Relaxed structures: TiPt2Al

The outermost plane of Al on both faces of a (110) film of TiPt2Al was replaced by Ga, In or Sn. The film has 16 atoms in its cell. They relaxed, at the in-plane lattice that an earlier step gave it.

A (110) film of TiPt2Al, about 8 Å thick, relaxed in PBEsol:
16
Lattice="7.2751 0 0 0 4.0019 0 0 0 19.0027" pbc="T T F"
Al 3.638 0 6.257
Ti 0 0 6.456
Pt 1.99 2.001 6.593
Pt 5.285 2.001 6.593
Ti 0 2.001 8.441
Pt 1.872 0 8.512
Pt 5.403 0 8.512
Al 3.638 2.001 8.483
Al 3.638 0 10.519
Pt 1.872 2.001 10.491
Pt 5.403 2.001 10.491
Ti 0 0 10.562
Pt 1.99 0 12.41
Pt 5.285 0 12.41
Ti 0 2.001 12.547
Al 3.638 2.001 12.746

A (110) film of TiPt2Al, about 8 Å thick, relaxed in r2SCAN:
16
Lattice="7.2751 0 0 0 4.0019 0 0 0 19.0027" pbc="T T F"
Al 3.638 0 6.239
Ti 0 0 6.377
Pt 1.993 2.001 6.561
Pt 5.283 2.001 6.561
Ti 0 2.001 8.415
Pt 1.881 0 8.507
Pt 5.394 0 8.507
Al 3.638 2.001 8.47
Al 3.638 0 10.532
Pt 1.881 2.001 10.496
Pt 5.394 2.001 10.496
Ti 0 0 10.588
Pt 1.993 0 12.441
Pt 5.283 0 12.441
Ti 0 2.001 12.626
Al 3.638 2.001 12.764

A (110) film of TiPt2Al, about 8 Å thick, with Ga for the outermost Al, spin-polarized, relaxed in PBEsol:
16
Lattice="7.2751 0 0 0 4.0019 0 0 0 19.4882" pbc="T T F"
Ga 3.638 0 6.376
Ti 0 0 6.704
Pt 2.018 2.001 6.841
Pt 5.257 2.001 6.841
Ti 0 2.001 8.656
Al 3.638 2.001 8.742
Pt 1.856 0 8.763
Pt 5.42 0 8.763
Al 3.638 0 10.747
Pt 1.856 2.001 10.725
Pt 5.42 2.001 10.725
Ti 0 0 10.832
Pt 2.018 0 12.647
Pt 5.257 0 12.647
Ti 0 2.001 12.784
Ga 3.638 2.001 13.112

A (110) film of TiPt2Al, about 8 Å thick, with Ga for the outermost Al, spin-polarized, relaxed in r2SCAN (doubtful):
16
Lattice="7.2751 0 0 0 4.0019 0 0 0 19.4882" pbc="T T F"
Ga 3.638 0 6.32
Ti 0 0 6.662
Pt 2.047 2.001 6.806
Pt 5.228 2.001 6.806
Ti 0 2.001 8.631
Al 3.638 2.001 8.735
Pt 1.877 0 8.76
Pt 5.398 0 8.76
Pt 1.877 2.001 10.729
Pt 5.398 2.001 10.729
Al 3.638 0 10.753
Ti 0 0 10.857
Pt 2.047 0 12.682
Pt 5.228 0 12.682
Ti 0 2.001 12.826
Ga 3.638 2.001 13.169

A (110) film of TiPt2Al, about 8 Å thick, with In for the outermost Al, spin-polarized, relaxed in PBEsol:
16
Lattice="7.2751 0 0 0 4.0019 0 0 0 19.4882" pbc="T T F"
In 3.638 0 6.145
Ti 0 0 6.694
Pt 1.824 2.001 6.825
Pt 5.451 2.001 6.825
Ti 0 2.001 8.74
Al 3.638 2.001 8.653
Pt 1.901 0 8.767
Pt 5.374 0 8.767
Ti 0 0 10.748
Pt 1.901 2.001 10.721
Pt 5.374 2.001 10.721
Al 3.638 0 10.836
Pt 1.824 0 12.663
Pt 5.451 0 12.663
Ti 0 2.001 12.794
In 3.638 2.001 13.343

A (110) film of TiPt2Al, about 8 Å thick, with In for the outermost Al, spin-polarized, relaxed in r2SCAN (doubtful):
16
Lattice="7.2751 0 0 0 4.0019 0 0 0 19.4882" pbc="T T F"
In 3.638 0 6.055
Ti 0 0 6.677
Pt 1.884 2.001 6.793
Pt 5.391 2.001 6.793
Ti 0 2.001 8.702
Al 3.638 2.001 8.656
Pt 1.922 0 8.761
Pt 5.353 0 8.761
Pt 1.922 2.001 10.727
Pt 5.353 2.001 10.727
Ti 0 0 10.786
Al 3.638 0 10.832
Pt 1.884 0 12.695
Pt 5.391 0 12.695
Ti 0 2.001 12.811
In 3.638 2.001 13.434

A (110) film of TiPt2Al, about 8 Å thick, with Sn for the outermost Al, relaxed in PBEsol:
16
Lattice="7.2751 0 0 0 4.0019 0 0 0 19.4882" pbc="T T F"
Sn 3.638 0 6.18
Ti 0 0 6.736
Pt 1.842 2.001 6.83
Pt 5.433 2.001 6.83
Ti 0 2.001 8.738
Al 3.638 2.001 8.67
Pt 1.917 0 8.76
Pt 5.358 0 8.76
Pt 1.917 2.001 10.728
Pt 5.358 2.001 10.728
Ti 0 0 10.75
Al 3.638 0 10.819
Pt 1.842 0 12.658
Pt 5.433 0 12.658
Ti 0 2.001 12.752
Sn 3.638 2.001 13.308

A (110) film of TiPt2Al, about 8 Å thick, with Sn for the outermost Al, relaxed in r2SCAN:
16
Lattice="7.2751 0 0 0 4.0019 0 0 0 19.4882" pbc="T T F"
Sn 3.638 0 6.155
Ti 0 0 6.646
Pt 1.835 2.001 6.797
Pt 5.44 2.001 6.797
Ti 0 2.001 8.717
Al 3.638 2.001 8.663
Pt 1.934 0 8.755
Pt 5.341 0 8.755
Pt 1.934 2.001 10.733
Pt 5.341 2.001 10.733
Ti 0 0 10.771
Al 3.638 0 10.825
Pt 1.835 0 12.692
Pt 5.44 0 12.692
Ti 0 2.001 12.842
Sn 3.638 2.001 13.333
